Relaxed surfaces of TaTe2 (C2/m)

Miller indices refer to the conventional cell with roughly a = 15.2 Å, b = 11.0 Å, c = 9.5 Å, beta = 111.4°. A slab's termination, or an adsorbate's site, needn't be the most stable one. Unless it was free, the lattice is the bulk crystal's, which may come from another functional.

A (20-1) slab (18 Ta and 36 Te atoms), relaxed in r2SCAN+D4:
54
Lattice="10.9687 0 0 -5.4843 9.7265 0 0 0 25.7755" pbc="T T F"
Te 3.717 4.226 7.442
Te 7.252 4.226 7.442
Te 1.877 1.09 7.484
Te 5.484 1.074 7.46
Te 9.092 1.09 7.484
Te 0 4.121 7.673
Te -1.824 7.524 8.014
Te 1.824 7.524 8.014
Te 5.484 7.529 7.975
Ta 0 0.374 9.365
Ta 3.707 0.381 9.436
Ta 7.261 0.381 9.436
Ta 2.153 3.176 9.454
Ta 5.484 3.176 9.455
Ta 8.815 3.176 9.454
Ta 0 5.982 9.543
Ta 3.697 5.966 9.506
Ta 7.271 5.966 9.506
Te 0 8.545 10.946
Te -3.658 8.554 10.889
Te 3.658 8.554 10.889
Te 0 2.252 11.2
Te -1.864 5.243 11.419
Te 1.864 5.243 11.419
Te 5.484 5.254 11.449
Te 3.713 2.145 11.457
Te 7.255 2.145 11.457
Te 1.771 1.03 14.318
Te 9.198 1.03 14.318
Te 5.484 7.648 14.326
Te -1.864 7.659 14.356
Te 1.864 7.659 14.356
Te 5.484 0.924 14.576
Te 0 4.357 14.829
Te 3.658 4.348 14.887
Te 7.31 4.348 14.887
Ta 0 6.92 16.232
Ta 0 -0.001 16.321
Ta 3.331 0 16.322
Ta 7.638 0 16.322
Ta 1.777 2.795 16.34
Ta 9.192 2.795 16.34
Ta -3.697 6.936 16.27
Ta 3.697 6.936 16.27
Ta 5.484 2.802 16.41
Te -1.824 5.378 17.762
Te 1.824 5.378 17.762
Te 5.484 5.372 17.8
Te 0 8.781 18.103
Te 0 2.102 18.316
Te 3.608 2.086 18.292
Te 7.361 2.086 18.292
Te -3.717 8.676 18.333
Te 3.717 8.676 18.333

A (110) slab (18 Ta and 36 Te atoms), relaxed in r2SCAN+D4:
54
Lattice="9.3461 0 0 -2.8232 9.0628 0 0 0 30.0185" pbc="T T F"
Te 2.069 7.724 6.885
Te 6.944 1.765 6.979
Te -0.213 4.74 6.992
Te 4.989 5.609 7.898
Te -2.159 8.612 7.919
Te 2.799 2.538 7.971
Ta 2.239 5.238 8.044
Ta 0.034 2.221 8.108
Ta 4.457 8.362 8.091
Te -0.714 2.728 10.57
Te 1.766 5.62 10.563
Te 3.727 8.915 10.562
Te 2.93 0.093 10.718
Ta 4.658 6.329 10.661
Te 7.347 6.259 10.733
Ta 2.067 2.645 10.818
Ta -2.718 9.018 10.8
Te 4.784 3.424 10.98
Ta 1.952 0.597 13.242
Te 3.939 6.295 13.285
Ta 6.644 7.073 13.293
Te 8.555 0.547 13.405
Te 1.434 3.38 13.386
Ta 4.189 3.362 13.736
Te 0.028 6.982 13.679
Te 4.809 0.825 13.891
Te 6.855 4.175 13.922
Te 1.628 1.18 16.128
Te 6.104 6.893 16.097
Te 3.586 4.086 16.339
Ta -0.576 7.706 16.282
Te 7.228 1.458 16.614
Te 2.18 7.688 16.633
Ta 6.315 3.995 16.726
Te -0.326 4.772 16.734
Ta 4.485 1.408 16.776
Te -1.171 7.643 19.038
Ta 6.331 2.05 19.218
Ta 1.546 8.423 19.201
Te 3.506 1.912 19.3
Te 5.613 4.809 19.285
Ta -1.045 4.739 19.358
Te 4.327 8.34 19.448
Te -0.114 2.153 19.456
Te 1.847 5.448 19.456
Ta -0.844 2.706 21.928
Ta 3.58 8.847 21.91
Ta 1.375 5.83 21.974
Te 0.815 8.53 22.048
Te 5.772 2.456 22.099
Te -1.375 5.459 22.12
Te 8.838 0.24 23.04
Te 3.827 6.328 23.026
Te 1.545 3.344 23.134

A (11-1) slab (18 Ta and 36 Te atoms), relaxed in r2SCAN+D4:
54
Lattice="9.3461 0 0 0.0864 11.1658 0 0 0 30.7138" pbc="T T F"
Te 7.107 0.052 7.579
Te 7.184 7.53 7.635
Te 7.085 3.807 7.653
Ta 7.582 1.868 9.515
Ta 7.637 5.684 9.581
Ta 7.704 9.402 9.58
Te 0.99 9.407 9.7
Te 0.856 1.856 9.764
Te 0.862 5.649 9.976
Te 6.706 0.081 11.409
Te 6.73 3.771 11.363
Te 6.766 7.559 11.413
Te 3.053 0.036 11.943
Ta 0.245 7.889 11.943
Ta 0.338 11.115 11.942
Ta 0.236 3.491 11.954
Te 2.955 7.555 12.133
Te 2.886 3.719 12.271
Te 8.98 5.68 13.645
Te 8.652 1.85 13.879
Te 8.654 9.431 13.946
Ta 2.056 9.602 13.913
Ta 2.048 1.566 13.963
Ta 2.345 5.863 14.314
Te 5.104 5.684 14.527
Te 4.87 9.237 14.573
Te 4.751 2.003 14.738
Te 1.772 3.725 15.976
Te 1.739 7.658 16.141
Te 1.419 0.045 16.187
Ta 4.265 11.032 16.4
Te 7.217 3.879 16.835
Ta 4.475 4.162 16.75
Ta 4.553 7.293 16.801
Te 7.302 7.464 16.768
Te 6.889 0.049 17.069
Te 3.637 2.01 18.443
Te 3.654 9.34 18.581
Ta 6.287 2.237 18.76
Te 3.47 5.693 18.771
Ta 6.271 5.779 18.772
Ta 6.364 9.005 18.771
Te 9.163 5.648 19.305
Te 9.19 9.335 19.301
Te 9.139 1.958 19.351
Te 5.661 0.08 20.738
Te 5.667 3.873 20.95
Te 5.62 7.487 21.014
Ta 8.232 0.044 21.133
Ta 8.251 7.492 21.133
Ta 8.287 3.861 21.198
Te 8.784 1.922 23.061
Te 8.762 5.676 23.135
Te 8.771 9.365 23.079

A (11-1) slab (27 Ta and 54 Te atoms), relaxed in r2SCAN+D4:
81
Lattice="9.3461 0 0 0.0864 11.1658 0 0 0 37.7365" pbc="T T F"
Te 7.132 0.054 7.587
Te 7.185 7.546 7.64
Te 7.058 3.812 7.663
Ta 7.574 1.87 9.521
Ta 7.628 5.697 9.576
Ta 7.727 9.403 9.608
Te 1.017 9.421 9.679
Te 0.845 1.87 9.785
Te 0.853 5.661 9.966
Te 6.694 0.089 11.415
Te 6.718 3.779 11.361
Te 6.761 7.561 11.42
Ta 0.228 7.929 11.917
Ta 0.311 11.065 11.935
Te 3.032 0.043 11.959
Ta 0.226 3.529 11.958
Te 2.973 7.583 12.06
Te 2.884 3.722 12.287
Te 8.944 5.702 13.644
Te 8.665 1.85 13.87
Ta 2.039 9.554 13.897
Ta 2.05 1.561 13.991
Te 8.638 9.431 13.963
Ta 2.288 5.938 14.174
Te 5.083 5.688 14.483
Te 4.914 9.235 14.494
Te 4.757 1.969 14.768
Te 1.87 3.757 15.933
Te 1.745 7.642 16.121
Te 1.385 0.022 16.192
Ta 4.193 10.905 16.39
Ta 4.571 4.168 16.71
Ta 4.566 7.353 16.715
Te 7.298 3.9 16.781
Te 7.308 7.5 16.765
Te 6.811 0.157 17.12
Te 3.961 1.938 18.316
Te 3.662 9.332 18.595
Te 3.657 5.709 18.711
Ta 6.397 9.046 18.755
Ta 6.523 5.728 18.868
Ta 6.649 2.411 18.981
Te 9.388 5.748 19.025
Te 0.038 2.125 19.141
Te 9.085 9.519 19.421
Te 6.148 0.134 20.616
Te 5.738 3.957 20.972
Ta 8.48 4.104 21.022
Ta 8.475 7.289 21.026
Te 5.748 7.557 20.956
Ta 8.852 0.552 21.347
Te 2.229 0.269 21.545
Te 1.955 3.815 21.615
Te 1.83 7.7 21.804
Te 8.289 9.487 22.969
Te 8.132 2.222 23.243
Te 7.963 5.769 23.254
Ta 1.412 5.519 23.562
Ta 1.65 9.896 23.745
Ta 1.661 1.903 23.84
Te 4.408 2.026 23.774
Te 4.381 9.607 23.867
Te 4.102 5.755 24.093
Te 0.816 7.735 25.449
Te 0.727 3.874 25.677
Te 0.581 0.248 25.777
Ta 3.388 0.392 25.801
Ta 3.472 3.528 25.82
Ta 3.474 7.928 25.778
Te 6.265 0.203 26.322
Te 6.285 3.896 26.316
Te 6.328 7.678 26.376
Te 2.846 5.796 27.771
Te 2.855 9.587 27.952
Te 2.682 2.036 28.058
Ta 5.319 2.054 28.129
Ta 5.418 5.76 28.161
Ta 5.471 9.587 28.216
Te 5.828 0.237 30.149
Te 5.86 3.911 30.096
Te 5.988 7.645 30.073

A (001) slab (18 Ta and 36 Te atoms), relaxed in r2SCAN+D4:
54
Lattice="9.3461 0 0 -2.9096 8.8816 0 0 0 30.4369" pbc="T T F"
Te 0.211 2.142 7.091
Te 4.467 8.014 7.091
Te 2.476 4.979 7.264
Te 4.391 1.288 8.073
Te 6.579 4.308 8.073
Te -0.676 7.263 8.055
Ta 7.134 1.603 8.208
Ta -0.014 4.611 8.307
Ta 2.051 7.459 8.307
Te 7.649 1.23 10.718
Te 0.743 4.058 10.764
Te 2.812 6.913 10.764
Ta 4.756 0.613 10.887
Te 2.042 0.679 10.877
Te 4.493 3.517 10.892
Ta 7.334 4.171 10.887
Te 6.427 6.729 10.877
Ta -0.069 6.823 10.887
Ta 2.964 0.033 13.341
Ta 7.328 6.055 13.341
Ta 5.175 3.022 13.4
Te 5.71 0.329 13.54
Te 7.901 3.353 13.54
Te 0.704 6.263 13.576
Te -2.642 8.688 14.121
Te 2.467 2.725 14.155
Te 4.615 5.689 14.155
Te 3.093 0.019 16.282
Te 5.292 2.938 16.316
Te 7.382 5.936 16.282
Te -0.15 2.414 16.896
Te 1.946 5.363 16.861
Te 4.095 8.273 16.896
Ta -2.525 8.603 17.037
Ta 2.596 2.711 17.096
Ta 4.669 5.57 17.096
Te -1.842 8.108 19.545
Ta 0.804 2.131 19.55
Te 3.518 2.064 19.56
Ta 2.719 4.803 19.55
Te 5.57 4.896 19.56
Ta 4.662 7.454 19.55
Te 7.257 1.514 19.719
Te -0.161 4.713 19.673
Te 1.908 7.568 19.673
Ta 0.6 4.166 22.129
Ta 2.664 7.015 22.129
Ta 7.772 1.141 22.229
Te 1.169 1.455 22.364
Te 3.327 4.362 22.382
Te 5.417 7.318 22.364
Te 0.175 6.646 23.173
Te 5.349 0.602 23.346
Te 7.53 3.611 23.346

A (31-1) slab (27 Ta and 54 Te atoms), relaxed in r2SCAN+D4:
81
Lattice="11.1661 0 0 0.3191 14.5023 0 0 0 29.4529" pbc="T T F"
Te 3.742 3.338 7.557
Te 7.533 3.4 7.579
Te 11.218 3.375 7.562
Te 1.861 0.376 8.761
Te 9.422 0.441 8.887
Ta 5.607 4.889 8.898
Ta 9.423 4.962 8.922
Ta 1.904 4.852 8.979
Te 7.491 6.892 8.977
Te 3.763 6.879 9.072
Te 11.251 6.931 9.138
Te 5.591 0.615 9.162
Ta 0.207 2.105 10.232
Ta 3.347 2.144 10.188
Ta 7.771 2.118 10.222
Te 0.364 12.179 10.387
Te 3.925 12.157 10.65
Te 7.813 12.311 10.85
Te 5.614 3.849 11.271
Te 9.429 4.043 11.375
Te 1.842 4.104 11.497
Ta 9.998 14.189 11.535
Ta 2.022 14.281 11.452
Ta 5.631 13.919 11.635
Te 5.826 9.211 11.952
Te 2.185 9.322 11.979
Te 9.594 9.519 12.363
Te 7.518 1.136 12.694
Te 3.666 1.317 12.8
Te 0.061 1.4 12.95
Ta 0.626 11.351 13.005
Ta 4.163 10.924 13.314
Ta 7.363 10.942 13.325
Te 7.558 6.547 13.473
Te 3.954 6.566 13.487
Te 0.201 6.776 13.956
Te 9.568 12.79 13.957
Te 2.314 13.028 14.127
Te 5.832 13 14.29
Ta 2.448 8.553 14.617
Ta 5.779 8.415 14.726
Ta 9.109 8.277 14.836
Te 5.725 3.83 15.163
Te 9.243 3.802 15.326
Te 1.989 4.04 15.496
Te 11.356 10.053 15.497
Te 3.999 10.282 15.98
Te 7.604 10.263 15.966
Ta 4.195 5.887 16.128
Ta 7.394 5.905 16.139
Ta 10.931 5.478 16.447
Te 11.177 0.927 16.503
Te 7.572 1.01 16.653
Te 3.72 1.191 16.759
Te 1.964 7.31 17.09
Te 9.372 7.507 17.474
Te 5.731 7.618 17.501
Ta 5.927 2.91 17.817
Ta 1.56 2.641 17.918
Ta 9.536 2.548 18.001
Te 9.715 12.726 17.956
Te 2.128 12.786 18.078
Te 5.944 12.98 18.182
Te 3.745 4.518 18.603
Te 7.633 4.672 18.802
Te 11.194 4.65 19.066
Ta 3.468 0.209 19.231
Ta 11.031 0.222 19.221
Ta 7.891 0.183 19.265
Te 5.648 1.712 20.291
Te 0.306 9.898 20.315
Te 7.794 9.95 20.381
Te 4.067 9.938 20.476
Ta 2.135 11.868 20.531
Ta 9.654 11.978 20.474
Te 1.817 1.886 20.565
Ta 5.95 11.94 20.555
Te 9.378 1.951 20.692
Te 4.025 13.429 21.874
Te 0.34 13.455 21.891
Te 7.815 13.491 21.896

A (31-1) slab (45 Ta and 90 Te atoms), relaxed in r2SCAN+D4:
135
Lattice="11.1661 0 0 0.3191 14.5023 0 0 0 38.5043" pbc="T T F"
Te 3.754 3.303 7.551
Te 7.548 3.37 7.559
Te 11.236 3.354 7.555
Te 1.874 0.368 8.772
Te 9.436 0.432 8.89
Ta 5.622 4.872 8.859
Ta 9.435 4.953 8.89
Te 7.504 6.88 8.918
Ta 1.924 4.838 8.961
Te 3.781 6.866 9.03
Te 11.266 6.918 9.113
Te 5.599 0.594 9.178
Ta 0.215 2.095 10.24
Ta 3.366 2.131 10.201
Ta 7.782 2.114 10.216
Te 0.375 12.178 10.38
Te 3.937 12.165 10.657
Te 7.821 12.322 10.852
Te 5.627 3.848 11.238
Te 9.44 4.048 11.349
Te 1.856 4.104 11.484
Ta 10.013 14.19 11.54
Ta 2.024 14.278 11.462
Ta 5.636 13.919 11.67
Te 5.842 9.236 11.916
Te 2.194 9.327 11.959
Te 9.596 9.54 12.366
Te 7.531 1.137 12.689
Te 3.667 1.318 12.824
Te 0.069 1.405 12.962
Ta 0.642 11.364 12.995
Ta 4.179 10.925 13.313
Ta 7.352 10.974 13.325
Te 3.96 6.575 13.441
Te 7.564 6.574 13.445
Te 0.207 6.796 13.942
Te 9.575 12.788 13.961
Te 2.321 13.031 14.134
Te 5.821 13.006 14.334
Ta 2.469 8.567 14.6
Ta 5.763 8.459 14.677
Ta 9.098 8.294 14.834
Te 5.745 3.818 15.001
Te 9.287 3.78 15.226
Te 1.994 4.017 15.479
Te 11.367 10.03 15.466
Te 4.006 10.289 15.975
Te 7.589 10.264 15.964
Ta 4.215 5.844 16.063
Ta 7.433 5.853 16.096
Ta 10.914 5.479 16.408
Te 0.038 0.858 16.524
Te 7.587 0.938 16.529
Te 3.801 1.183 16.926
Te 1.984 7.243 17.038
Te 5.75 7.567 17.424
Te 9.357 7.474 17.455
Ta 6.043 2.945 17.582
Ta 1.56 2.591 17.898
Ta 9.524 2.553 17.877
Te 2.095 12.652 17.975
Te 9.677 12.655 17.983
Te 3.79 4.405 18.498
Te 5.906 12.903 18.478
Te 7.671 4.642 18.752
Te 11.194 4.598 19.002
Ta 7.866 0.129 19.143
Ta 0 0 19.252
Ta 3.619 14.374 19.361
Te 0.291 9.904 19.502
Te 3.814 9.86 19.752
Te 5.579 1.599 20.027
Te 7.695 10.098 20.006
Te 1.808 1.847 20.522
Te 9.39 1.85 20.53
Ta 1.961 11.949 20.627
Ta 9.926 11.912 20.606
Ta 5.442 11.558 20.922
Te 2.128 7.028 21.049
Te 5.736 6.935 21.081
Te 9.501 7.259 21.466
Te 7.684 13.319 21.579
Te 3.898 13.564 21.975
Te 11.447 13.644 21.98
Ta 0.571 9.024 22.097
Ta 4.052 8.649 22.408
Ta 7.27 8.658 22.441
Te 3.896 4.238 22.54
Te 7.479 4.214 22.529
Te 0.118 4.472 23.039
Te 9.491 10.486 23.026
Te 2.198 10.722 23.278
Te 5.741 10.684 23.503
Ta 2.388 6.208 23.67
Ta 5.723 6.043 23.828
Ta 9.016 5.936 23.905
Te 5.664 1.496 24.17
Te 9.164 1.472 24.37
Te 1.91 1.714 24.543
Te 11.278 7.706 24.562
Te 3.922 7.928 25.06
Te 7.525 7.927 25.064
Ta 4.134 3.528 25.18
Ta 7.306 3.577 25.191
Ta 10.843 3.138 25.509
Te 11.416 13.098 25.543
Te 7.818 13.185 25.68
Te 3.954 13.365 25.815
Te 1.889 4.962 26.139
Te 9.291 5.176 26.545
Te 5.643 5.266 26.588
Ta 5.849 0.584 26.834
Ta 9.461 0.224 27.043
Ta 1.473 0.312 26.965
Te 9.629 10.398 27.02
Te 2.045 10.454 27.156
Te 5.859 10.654 27.266
Te 3.664 2.18 27.652
Te 7.548 2.337 27.847
Te 11.111 2.324 28.124
Ta 3.703 12.388 28.289
Ta 8.119 12.371 28.303
Ta 11.27 12.408 28.264
Te 5.886 13.908 29.326
Te 0.219 7.585 29.392
Te 7.705 7.636 29.475
Ta 9.561 9.664 29.543
Te 3.981 7.623 29.586
Ta 2.05 9.549 29.614
Ta 5.863 9.63 29.645
Te 2.049 14.07 29.615
Te 9.611 14.135 29.733
Te 0.25 11.149 30.949
Te 3.937 11.132 30.946
Te 7.732 11.199 30.953

A (10-1) slab (27 Ta and 54 Te atoms), relaxed in r2SCAN+D4:
81
Lattice="10.9687 0 0 0 14.6167 0 0 0 29.5228" pbc="T T F"
Te 0 13.607 7.521
Te 3.625 13.578 7.57
Te 7.344 13.578 7.57
Te 1.749 1.914 8.873
Te 9.219 1.914 8.873
Ta 5.484 12.018 8.901
Te 3.619 10.046 8.982
Te 7.349 10.046 8.982
Ta 1.751 12.084 8.984
Ta 9.218 12.084 8.984
Te 5.484 1.663 9.081
Te 0 10.015 9.213
Ta 0 0.094 10.23
Ta 3.273 0.105 10.223
Ta 7.696 0.105 10.223
Te 3.649 4.549 10.943
Te 7.32 4.549 10.943
Te 0 4.569 10.909
Te 5.484 13.027 11.285
Ta 1.768 2.465 11.539
Ta 9.201 2.465 11.539
Te 1.761 12.806 11.51
Te 9.207 12.806 11.51
Ta 5.484 2.507 11.598
Te 1.873 7.659 12.048
Te 5.484 7.659 12.013
Te 9.096 7.659 12.048
Te 3.627 0.941 12.901
Te 7.342 0.941 12.901
Te 0 0.932 12.96
Ta 0 6.149 13.379
Ta 3.708 6.129 13.437
Ta 7.26 6.129 13.437
Te 3.714 10.424 13.466
Te 7.254 10.424 13.466
Te 0 10.22 13.64
Te 1.827 4.076 13.986
Te 9.141 4.076 13.986
Te 5.484 4.049 14.064
Ta 2.149 8.585 14.761
Ta 5.484 8.585 14.761
Ta 8.819 8.585 14.761
Te 1.827 13.095 15.536
Te 5.484 13.121 15.458
Te 9.141 13.095 15.536
Te 0 6.95 15.883
Te 3.714 6.747 16.057
Te 7.254 6.747 16.057
Ta 0 11.022 16.144
Ta 3.708 11.042 16.086
Ta 7.26 11.042 16.086
Te 0 1.622 16.563
Te 3.627 1.613 16.622
Te 7.342 1.613 16.622
Te 1.873 9.512 17.475
Te 5.484 9.511 17.51
Te 9.096 9.512 17.475
Ta 5.484 0.047 17.925
Ta 1.768 0.089 17.984
Ta 9.201 0.089 17.984
Te 1.761 4.365 18.013
Te 9.207 4.365 18.013
Te 5.484 4.144 18.238
Te 0 12.602 18.614
Te 3.649 12.622 18.58
Te 7.32 12.622 18.58
Ta 3.273 2.449 19.3
Ta 7.696 2.449 19.3
Ta 0 2.46 19.293
Te 0 7.155 20.309
Te 5.484 0.892 20.442
Ta 1.751 5.087 20.539
Ta 9.218 5.087 20.539
Te 3.619 7.125 20.541
Te 7.349 7.125 20.541
Te 1.749 0.64 20.649
Te 9.219 0.64 20.649
Ta 5.484 5.153 20.622
Te 0 3.564 22.002
Te 3.625 3.593 21.953
Te 7.344 3.593 21.953

A (100) slab (18 Ta and 36 Te atoms), relaxed in r2SCAN+D4:
54
Lattice="9.4924 0 0 0 10.9687 0 0 0 30.2725" pbc="T T F"
Te 2.506 0 7.572
Te 2.798 3.613 7.713
Te 2.798 7.355 7.713
Te 8.827 1.768 9.456
Ta 2.087 5.484 9.542
Te 8.827 9.2 9.456
Ta 1.977 1.743 9.582
Ta 1.977 9.226 9.582
Te 8.976 5.484 9.715
Te 2.83 3.625 11.444
Te 2.83 7.344 11.444
Te 2.871 0 11.491
Te 6.599 0 11.71
Ta 9.465 0 11.669
Ta 9.467 3.273 11.687
Te 6.645 3.615 11.727
Te 6.645 7.354 11.727
Ta 9.467 7.696 11.687
Te 0.608 5.484 13.477
Ta 7.55 1.76 13.595
Ta 7.47 5.484 13.577
Ta 7.55 9.209 13.595
Te 0.747 1.75 13.793
Te 0.747 9.219 13.793
Te 4.761 1.832 14.536
Te 4.707 5.484 14.482
Te 4.761 9.137 14.536
Te 7.511 3.652 15.736
Te 7.511 7.316 15.736
Te 7.565 0 15.791
Te 2.033 3.735 16.479
Te 2.033 7.234 16.479
Ta 4.802 0 16.695
Ta 4.722 3.725 16.678
Ta 4.722 7.244 16.678
Te 2.172 0 16.795
Te 5.627 1.869 18.545
Te 5.627 9.099 18.545
Ta 2.805 2.211 18.585
Ta 2.808 5.484 18.604
Te 5.673 5.484 18.563
Ta 2.805 8.757 18.585
Te 9.442 1.86 18.829
Te 9.401 5.484 18.782
Te 9.442 9.109 18.829
Te 3.296 0 20.557
Ta 0.693 0 20.73
Ta 0.802 3.741 20.69
Ta 0.802 7.227 20.69
Te 3.445 3.716 20.816
Te 3.445 7.253 20.816
Te 9.474 1.871 22.56
Te 9.474 9.098 22.56
Te 0.273 5.484 22.7

A (30-1) slab (45 Ta and 90 Te atoms), relaxed in r2SCAN+D4:
135
Lattice="10.9687 0 0 0 26.8961 0 0 0 29.9018" pbc="T T F"
Te 0 4.146 7.737
Te 1.767 0.453 7.756
Te 9.202 0.453 7.756
Te 3.615 4.315 7.984
Te 7.354 4.315 7.984
Te 5.484 0.452 8.054
Te 0 24.284 8.564
Te 3.613 24.321 8.604
Te 7.356 24.321 8.604
Ta 1.747 2.67 9.198
Ta 9.221 2.67 9.198
Ta 5.484 2.785 9.218
Te 5.484 21.277 9.922
Te 1.826 21.298 9.964
Te 9.143 21.298 9.964
Ta 0 26.78 9.987
Ta 3.275 26.781 10.004
Ta 7.694 26.781 10.004
Te 3.717 17.962 10.272
Te 7.252 17.962 10.272
Te 0 17.917 10.522
Ta 5.484 24.107 10.615
Ta 1.755 24.162 10.678
Ta 9.214 24.162 10.678
Te 5.484 14.929 11.115
Te 1.876 14.951 11.132
Te 9.093 14.951 11.132
Te 3.628 2.476 11.238
Te 7.341 2.476 11.238
Te 0 2.484 11.295
Ta 0 20.204 11.832
Ta 3.696 20.179 11.812
Ta 7.273 20.179 11.812
Te 5.484 26.417 11.878
Te 1.755 26.382 12.21
Te 9.213 26.382 12.21
Te 0 11.924 12.47
Te 3.661 11.925 12.493
Te 7.308 11.925 12.493
Ta 2.155 17.477 12.487
Ta 5.484 17.48 12.486
Ta 8.813 17.477 12.487
Te 0 23.045 12.548
Te 3.651 23.033 12.483
Te 7.318 23.033 12.483
Te 1.765 8.61 12.741
Te 9.204 8.61 12.741
Te 5.484 8.571 13.006
Ta 0 14.755 13.138
Ta 3.706 14.775 13.201
Ta 7.263 14.775 13.201
Te 0 5.586 13.509
Te 3.617 5.606 13.53
Te 7.352 5.606 13.53
Te 1.861 19.982 13.844
Te 9.108 19.982 13.844
Te 5.484 20.004 13.874
Ta 1.79 10.793 14.321
Ta 9.179 10.793 14.321
Ta 5.484 10.827 14.367
Te 0 17.047 14.41
Te 3.716 17.006 14.69
Te 7.253 17.006 14.69
Te 5.484 2.518 14.829
Te 1.825 2.524 14.893
Te 9.144 2.524 14.893
Ta 0 8.088 14.951
Ta 3.322 8.088 14.951
Ta 7.647 8.088 14.951
Te 1.825 13.653 15.009
Te 9.144 13.653 15.009
Te 5.484 13.659 15.073
Te 3.716 26.067 15.212
Te 7.253 26.067 15.212
Ta 5.484 5.349 15.535
Te 0 26.025 15.492
Ta 1.79 5.383 15.581
Ta 9.179 5.383 15.581
Te 5.484 23.069 16.028
Te 1.861 23.09 16.058
Te 9.108 23.09 16.058
Te 0 10.59 16.393
Te 3.617 10.571 16.371
Te 7.352 10.571 16.371
Ta 3.706 1.401 16.701
Ta 7.263 1.401 16.701
Ta 0 1.421 16.764
Te 5.484 7.605 16.896
Te 1.765 7.566 17.16
Te 9.204 7.566 17.16
Te 0 4.253 17.432
Te 3.661 4.252 17.408
Te 7.308 4.252 17.408
Te 0 20.028 17.354
Te 3.651 20.039 17.419
Te 7.318 20.039 17.419
Ta 2.155 25.596 17.414
Ta 5.484 25.592 17.416
Ta 8.813 25.596 17.414
Te 1.755 16.69 17.692
Te 9.213 16.69 17.692
Te 5.484 16.656 18.024
Ta 0 22.868 18.069
Ta 3.696 22.893 18.089
Ta 7.273 22.893 18.089
Te 0 13.692 18.607
Te 3.628 13.701 18.664
Te 7.341 13.701 18.664
Te 1.876 1.225 18.77
Te 5.484 1.247 18.787
Te 9.093 1.225 18.77
Ta 1.755 18.91 19.224
Ta 9.214 18.91 19.224
Ta 5.484 18.966 19.286
Te 0 25.155 19.38
Te 3.717 25.111 19.63
Te 7.252 25.111 19.63
Ta 0 16.292 19.915
Ta 3.275 16.291 19.898
Ta 7.694 16.291 19.898
Te 1.826 21.775 19.937
Te 9.143 21.775 19.937
Te 5.484 21.796 19.979
Ta 5.484 13.392 20.684
Ta 1.747 13.506 20.704
Ta 9.221 13.506 20.704
Te 0 18.789 21.338
Te 3.613 18.751 21.298
Te 7.356 18.751 21.298
Te 5.484 15.724 21.848
Te 3.615 11.861 21.918
Te 7.354 11.861 21.918
Te 1.767 15.723 22.146
Te 9.202 15.723 22.146
Te 0 12.031 22.165
